Relaxed structures from a DFT study of interstitial H in amorphous In-Ga-Zn oxide (In:Ga:Zn = 3:1:2)

They can include metastable forms and reference structures, such as a clean host or a free molecule. Learned potentials proposed many of the starting structures, and made any amorphous part.

A periodic cell (Ga12HIn36O96Zn24, charge -1), relaxed in HSE06:
169
Lattice="12.9662 0 0 0 12.9662 0 0 0 12.9662" pbc="T T T"
Ga 8.942 11.907 0.038
Ga 0.771 0.471 0.066
Zn 4.486 6.974 0.064
O 6.921 8.619 0.152
In 10.607 2.049 0.427
In 12.093 5.387 0.656
Zn 7.311 1.795 0.766
O 8.832 2.942 0.929
O 0.968 4.482 0.891
O 5.897 5.825 0.938
Zn 3.976 0.083 0.977
Zn 8.704 4.813 1.138
In 10.827 9.196 1.133
O 4.93 11.16 1.079
O 12.714 12.261 1.09
O 2.161 0.579 1.254
O 7.663 12.883 1.402
Zn 4.809 4.312 1.543
In 0.698 10.487 1.492
O 9.791 11.071 1.493
In 3.501 9.698 1.66
O 5.983 2.779 1.776
O 11.753 7.276 1.789
O 4.52 7.968 1.824
O 1.526 8.469 1.772
In 6.837 7.607 1.933
O 10.583 4.787 1.97
O 9.071 8.393 2.079
O 10.428 1.235 2.465
Ga 1.649 4.211 2.602
O 8.129 5.919 2.608
O 3.337 5.009 2.669
In 6.051 11.884 2.695
O 11.976 10.156 2.825
In 11.433 12.283 2.79
O 4.434 0.45 2.875
Zn 0.448 7.324 2.889
O 2.28 10.907 2.874
Zn 10.069 3.186 3.047
In 10.059 6.755 2.976
O 6.907 9.882 2.976
Zn 8.728 0.406 3.057
In 2.026 0.556 3.288
O 0.458 5.425 3.367
O 1.397 2.623 3.497
In 8.944 9.996 3.531
In 5.603 2.008 3.627
In 3.998 6.744 3.612
O 6.093 7.056 3.866
O 6.992 0.434 4.046
O 0.006 0.087 4.146
O 9.71 11.912 4.127
O 8.491 3.352 4.222
In 7.105 5.055 4.186
Zn 2.032 9.569 4.348
O 11.362 3.315 4.615
O 5.46 3.827 4.559
O 10.055 8.47 4.563
O 3.806 8.663 4.624
Zn 11.852 9.317 4.64
Zn 12.774 1.985 4.694
Ga 12.316 4.913 4.726
O 10.72 5.841 4.682
O 0.585 8.224 4.674
In 5.975 9.142 4.728
O 5.242 11.195 4.657
O 2.654 0.52 5.239
O 3.621 6.127 5.59
O 7.785 10.36 5.578
O 1.788 10.834 5.786
In 6.799 12.216 5.795
In 9.558 3.836 5.894
O 8.03 5.618 5.934
In 3.646 11.78 5.865
O 11.677 10.623 6.023
O 0.265 5.55 6.17
In 4.244 4.314 6.322
In 10.14 7.04 6.255
In 10.005 11.839 6.315
In 0.24 12.164 6.293
Ga 0.521 7.339 6.367
O 0.224 2.508 6.531
O 6.143 8.08 6.549
O 4.316 2.267 6.731
O 8.383 0.121 6.754
In 2.186 1.909 6.784
In 4.031 7.869 6.755
O 11.482 0.196 6.894
O 11.871 7.972 6.976
O 5.218 12.545 7.116
Ga 7.046 6.526 7.222
O 10.332 5.149 7.253
Zn 7.945 9.485 7.304
O 3.895 10.093 7.327
O 1.946 7.957 7.37
O 5.641 5.189 7.538
O 8.731 7.747 7.521
O 9.817 2.563 7.645
O 2.374 3.912 7.587
Zn 1.968 9.938 7.635
O 1.511 0.245 7.835
Zn 0.45 4.539 7.815
Zn 11.855 1.821 7.879
In 11.597 9.709 8.121
O 9.629 10.495 8.068
Ga 8.747 1.152 8.221
O 0.396 10.769 8.201
In 5.248 1.364 8.325
O 7.179 2.057 8.735
Ga 10.338 4.225 8.805
O 4.338 7.588 8.843
O 6.79 10.147 8.816
In 4.882 11.057 8.879
O 12.078 3.645 8.989
O 0.491 6.212 9.096
O 7.106 6.629 9.111
Zn 2.664 3.536 9.443
In 2.343 7.073 9.43
Zn 9.042 7.285 9.411
In 5.217 5.635 9.534
In 0.714 12.394 9.591
O 9.13 12.928 9.58
O 5.365 12.819 9.778
O 11.877 1.13 9.863
O 3.967 2.13 9.863
O 10.444 5.979 9.887
O 11.517 8.57 9.898
O 2.889 11.412 9.863
In 6.168 8.393 10.045
In 8.52 10.794 9.978
O 3.252 5.285 10.116
O 9.177 3.633 10.163
Ga 12.108 6.837 10.16
Ga 7.529 2.942 10.321
O 11.964 11.561 10.326
O 8.256 8.685 10.522
O 1.862 8.693 10.616
Zn 3.383 0.247 10.749
Ga 10.677 12.846 10.667
O 6.209 4.175 10.785
In 12.499 2.808 10.935
O 1.438 3.412 10.903
O 4.886 9.889 10.964
Ga 3.01 10.05 11.11
O 5.479 6.884 11.311
Zn 11.55 9.955 11.273
Zn 6.332 0.015 11.427
O 1.514 0.21 11.369
Zn 9.785 4.978 11.465
O 9.85 10.927 11.574
O 6.96 1.861 11.729
In 4.904 2.638 11.707
O 12.716 6.577 11.93
O 7.384 11.494 11.901
Zn 6.705 5.628 12.135
O 11.211 3.96 12.239
In 2.205 4.8 12.177
O 9.893 0.447 12.302
O 4.6 0.626 12.265
Zn 8.603 8.104 12.364
O 8.563 5.989 12.505
H 10.223 8.296 12.517
O 2.666 6.737 12.575
In 1.138 8.096 12.587
Zn 6.046 10.253 12.653
O 12.547 1.814 12.816
O 3.852 3.812 12.9
O 12.545 9.519 12.886
O 2.427 10.132 12.859

A periodic cell (Ga12HIn36O96Zn24, charge -1), relaxed in r2SCAN:
169
Lattice="12.9662 0 0 0 12.9662 0 0 0 12.9662" pbc="T T T"
O 3.895 3.685 0.039
Ga 0.685 0.459 0.113
Zn 4.514 6.941 0.076
O 6.85 8.644 0.132
Ga 8.936 11.757 0.139
In 10.533 2.036 0.364
O 8.759 3.045 0.542
In 12.11 5.399 0.677
Zn 7.297 1.813 0.774
Zn 3.987 0.12 0.946
O 0.983 4.453 0.869
O 5.942 5.797 0.94
O 4.922 11.151 1.013
Zn 8.705 4.843 1.139
O 12.63 12.251 1.118
O 7.587 12.849 1.133
O 2.133 0.522 1.23
In 10.908 9.364 1.266
In 0.772 10.546 1.493
Zn 4.902 4.261 1.619
In 3.533 9.678 1.7
O 11.77 7.318 1.774
O 4.533 7.931 1.823
O 1.561 8.484 1.803
O 9.702 11.329 1.824
O 6.118 2.78 1.947
In 6.836 7.657 1.938
O 10.569 4.764 1.968
O 9.138 8.474 1.989
O 10.393 1.305 2.398
Ga 1.686 4.228 2.581
O 3.351 5.045 2.597
O 8.148 5.979 2.59
In 6.023 11.843 2.628
Zn 8.825 0.187 2.808
O 4.425 0.488 2.832
Zn 0.459 7.349 2.904
O 6.898 9.817 2.939
O 12.068 10.202 2.895
O 2.324 10.936 2.922
In 11.498 12.346 2.918
In 10.069 6.812 2.952
Zn 10.118 3.186 3.089
In 2.183 0.578 3.302
O 0.462 5.433 3.337
O 1.47 2.634 3.478
In 4.002 6.726 3.641
In 8.917 10.071 3.612
O 7.194 0.17 3.787
In 5.759 1.963 3.805
O 6.098 7.084 3.888
O 0.055 0.149 4.195
O 8.498 3.393 4.202
In 7.097 5.104 4.179
O 9.853 11.939 4.283
Zn 2.01 9.574 4.373
O 5.395 3.974 4.521
O 11.402 3.33 4.624
O 10.06 8.512 4.555
O 3.784 8.678 4.621
O 5.191 11.214 4.62
Zn 12.888 2.069 4.665
Ga 12.333 4.949 4.726
O 10.733 5.869 4.661
O 0.566 8.23 4.697
In 5.947 9.171 4.735
Zn 11.86 9.37 4.716
O 2.593 0.491 5.327
H 5.872 1.342 5.49
O 7.723 10.429 5.537
O 3.56 6.152 5.625
In 6.722 12.377 5.713
In 9.558 3.889 5.889
O 8.078 5.66 5.933
O 1.719 10.787 5.863
In 3.603 11.718 5.884
O 11.715 10.645 6.134
O 0.269 5.572 6.183
In 4.254 4.338 6.33
In 10.146 7.058 6.253
In 0.255 12.239 6.288
Ga 0.523 7.364 6.402
In 9.996 11.892 6.387
O 0.246 2.531 6.526
O 6.154 8.08 6.561
O 8.324 0.148 6.79
In 4.018 7.882 6.79
In 2.191 1.907 6.894
O 4.264 2.328 6.909
O 11.867 7.987 7.029
O 11.498 0.177 7.082
O 5.123 12.498 7.145
Ga 7.078 6.535 7.246
Zn 7.874 9.462 7.202
O 10.393 5.17 7.261
O 1.931 7.947 7.44
O 3.849 10.048 7.369
O 5.679 5.209 7.544
O 8.75 7.785 7.53
O 9.835 2.601 7.645
O 2.344 3.973 7.646
Zn 1.935 9.931 7.736
Zn 11.853 1.903 7.833
Zn 0.46 4.582 7.841
O 1.422 0.246 7.919
O 9.548 10.526 8.05
Ga 8.672 1.254 8.186
In 11.541 9.733 8.184
In 5.316 1.307 8.355
O 0.39 10.694 8.437
O 7.178 2.238 8.709
O 6.715 10.054 8.708
Ga 10.344 4.265 8.832
O 4.358 7.54 8.877
In 4.888 11.104 8.879
O 12.093 3.642 8.997
O 7.175 6.621 9.148
O 0.512 6.179 9.178
Zn 2.704 3.478 9.446
Zn 9.101 7.367 9.431
In 2.38 7.042 9.504
O 9.042 0.062 9.583
In 5.272 5.605 9.562
In 0.454 12.405 9.62
O 5.92 12.725 9.649
In 8.337 10.924 9.784
O 11.923 1.131 9.895
O 3.947 1.978 9.893
O 10.443 5.977 9.895
O 11.422 8.539 9.947
O 3.007 11.499 9.903
In 6.181 8.386 10.033
O 9.241 3.607 10.225
O 3.304 5.204 10.178
Ga 12.106 6.831 10.191
O 11.514 11.465 10.273
Ga 7.564 2.961 10.376
O 8.303 8.82 10.464
Ga 10.594 0.053 10.589
O 1.897 8.731 10.623
Zn 3.183 0.287 10.816
O 6.258 4.195 10.87
In 12.54 2.88 10.955
O 1.547 3.265 10.965
O 4.918 9.9 10.964
Ga 3.039 10.099 11.126
O 5.513 6.88 11.328
Zn 11.463 9.89 11.349
O 1.344 0.034 11.41
Zn 9.768 5.02 11.516
Zn 6.398 12.921 11.476
O 6.949 1.818 11.716
In 4.928 2.594 11.697
O 7.566 11.395 11.769
O 12.694 6.629 11.964
O 4.59 0.522 12.181
O 11.245 4.013 12.222
In 2.3 4.737 12.21
Zn 6.828 5.726 12.161
O 9.954 0.21 12.322
Zn 8.599 8.416 12.369
O 8.682 6.216 12.532
O 2.696 6.721 12.528
O 9.827 10.004 12.495
In 1.174 8.108 12.605
Zn 6.032 10.277 12.592
O 12.489 1.814 12.802
O 12.587 9.537 12.908
O 2.45 10.144 12.883

A periodic cell (Ga12HIn36O96Zn24, charge -1), relaxed in HSE06:
169
Lattice="12.9662 0 0 0 12.9662 0 0 0 12.9662" pbc="T T T"
O 3.899 3.694 0.013
Ga 0.695 0.449 0.108
Zn 4.505 6.932 0.081
Ga 8.938 11.763 0.136
O 6.858 8.642 0.161
In 10.543 2.002 0.38
O 8.794 3.018 0.62
In 12.103 5.399 0.671
Zn 7.3 1.815 0.776
O 0.974 4.472 0.885
O 5.938 5.795 0.938
Zn 3.983 0.108 0.952
O 4.929 11.138 1.029
Zn 8.729 4.85 1.137
O 12.658 12.239 1.127
O 7.59 12.844 1.122
O 2.131 0.532 1.24
In 10.912 9.364 1.269
In 0.773 10.525 1.498
Zn 4.893 4.254 1.609
In 3.526 9.663 1.679
O 11.759 7.313 1.773
O 4.525 7.929 1.837
O 1.549 8.472 1.779
O 9.704 11.338 1.821
O 6.099 2.763 1.948
In 6.819 7.641 1.946
O 10.581 4.777 1.972
O 9.157 8.484 2.002
O 10.409 1.284 2.409
Ga 1.682 4.253 2.593
O 3.356 5.045 2.618
O 8.15 5.987 2.596
In 6.009 11.828 2.645
Zn 8.833 0.145 2.797
O 4.422 0.486 2.842
Zn 0.445 7.362 2.903
O 12.066 10.201 2.887
O 2.33 10.888 2.905
In 11.509 12.335 2.915
In 10.068 6.818 2.951
O 6.902 9.811 2.96
Zn 10.117 3.182 3.085
In 2.188 0.629 3.301
O 0.471 5.45 3.363
O 1.465 2.652 3.474
In 8.915 10.057 3.616
In 4.017 6.714 3.66
O 7.195 0.142 3.78
In 5.76 1.955 3.8
O 6.099 7.078 3.886
O 0.056 0.154 4.188
O 8.509 3.406 4.207
In 7.108 5.101 4.18
O 9.87 11.897 4.287
Zn 2.026 9.577 4.388
O 5.418 3.968 4.528
O 11.398 3.351 4.628
O 10.058 8.519 4.565
O 3.792 8.657 4.641
O 5.189 11.207 4.625
Zn 12.877 2.08 4.654
Ga 12.322 4.968 4.731
O 10.727 5.893 4.661
O 0.565 8.244 4.7
In 5.942 9.167 4.738
Zn 11.852 9.381 4.721
O 2.596 0.504 5.319
H 5.888 1.344 5.479
O 7.707 10.415 5.54
O 3.586 6.14 5.639
In 6.738 12.363 5.705
In 9.553 3.889 5.89
O 8.056 5.647 5.939
O 1.738 10.82 5.861
In 3.617 11.744 5.88
O 11.745 10.655 6.147
O 0.248 5.588 6.192
In 4.278 4.33 6.331
In 10.146 7.063 6.255
In 0.263 12.261 6.27
Ga 0.516 7.376 6.399
In 10.018 11.884 6.386
O 0.247 2.514 6.514
O 6.141 8.075 6.555
O 8.34 0.123 6.78
In 4.013 7.886 6.788
In 2.182 1.908 6.892
O 4.25 2.33 6.908
O 11.859 7.998 7.021
O 11.503 0.176 7.063
O 5.146 12.506 7.131
Ga 7.058 6.532 7.239
Zn 7.873 9.459 7.206
O 10.365 5.17 7.254
O 1.929 7.96 7.427
O 3.858 10.067 7.362
O 8.741 7.776 7.516
O 9.821 2.595 7.631
O 5.671 5.2 7.565
O 2.331 3.946 7.656
Zn 1.939 9.952 7.721
Zn 11.848 1.905 7.819
Zn 0.463 4.593 7.847
O 1.41 0.248 7.913
O 9.572 10.517 8.053
Ga 8.671 1.238 8.171
In 11.564 9.733 8.184
In 5.296 1.314 8.346
O 0.401 10.686 8.474
O 7.171 2.204 8.701
O 6.725 10.071 8.723
Ga 10.342 4.268 8.822
O 4.346 7.548 8.866
In 4.893 11.106 8.867
O 12.081 3.644 8.998
O 7.151 6.643 9.136
O 0.506 6.203 9.173
Zn 9.081 7.358 9.416
Zn 2.703 3.496 9.465
In 2.372 7.048 9.486
O 9.044 0.042 9.568
In 5.255 5.624 9.565
In 0.451 12.414 9.618
O 5.83 12.75 9.664
In 8.367 10.894 9.787
O 11.918 1.137 9.892
O 3.945 1.994 9.896
O 10.442 5.986 9.887
O 11.437 8.552 9.945
O 3.027 11.477 9.909
In 6.174 8.392 10.024
O 9.213 3.627 10.195
O 3.295 5.233 10.171
Ga 12.102 6.842 10.192
Ga 7.542 2.975 10.345
O 11.526 11.481 10.29
O 8.297 8.811 10.467
Ga 10.591 0.057 10.58
O 1.919 8.703 10.643
Zn 3.214 0.264 10.816
O 6.237 4.199 10.844
In 12.529 2.876 10.955
O 1.514 3.314 10.967
O 4.929 9.886 10.97
Ga 3.053 10.08 11.126
O 5.511 6.895 11.323
O 1.355 0.045 11.397
Zn 11.476 9.898 11.354
Zn 9.779 5.011 11.496
Zn 6.417 12.941 11.459
O 6.951 1.846 11.708
In 4.925 2.592 11.688
O 7.576 11.398 11.752
O 12.68 6.633 11.966
O 4.6 0.537 12.197
O 11.244 4.001 12.223
In 2.29 4.737 12.226
Zn 6.814 5.731 12.154
O 9.95 0.213 12.31
Zn 8.591 8.431 12.376
O 8.675 6.177 12.526
O 9.832 10.003 12.503
O 2.682 6.704 12.561
In 1.17 8.095 12.605
Zn 6.042 10.274 12.597
O 12.482 1.791 12.789
O 12.588 9.527 12.916
O 2.459 10.139 12.877
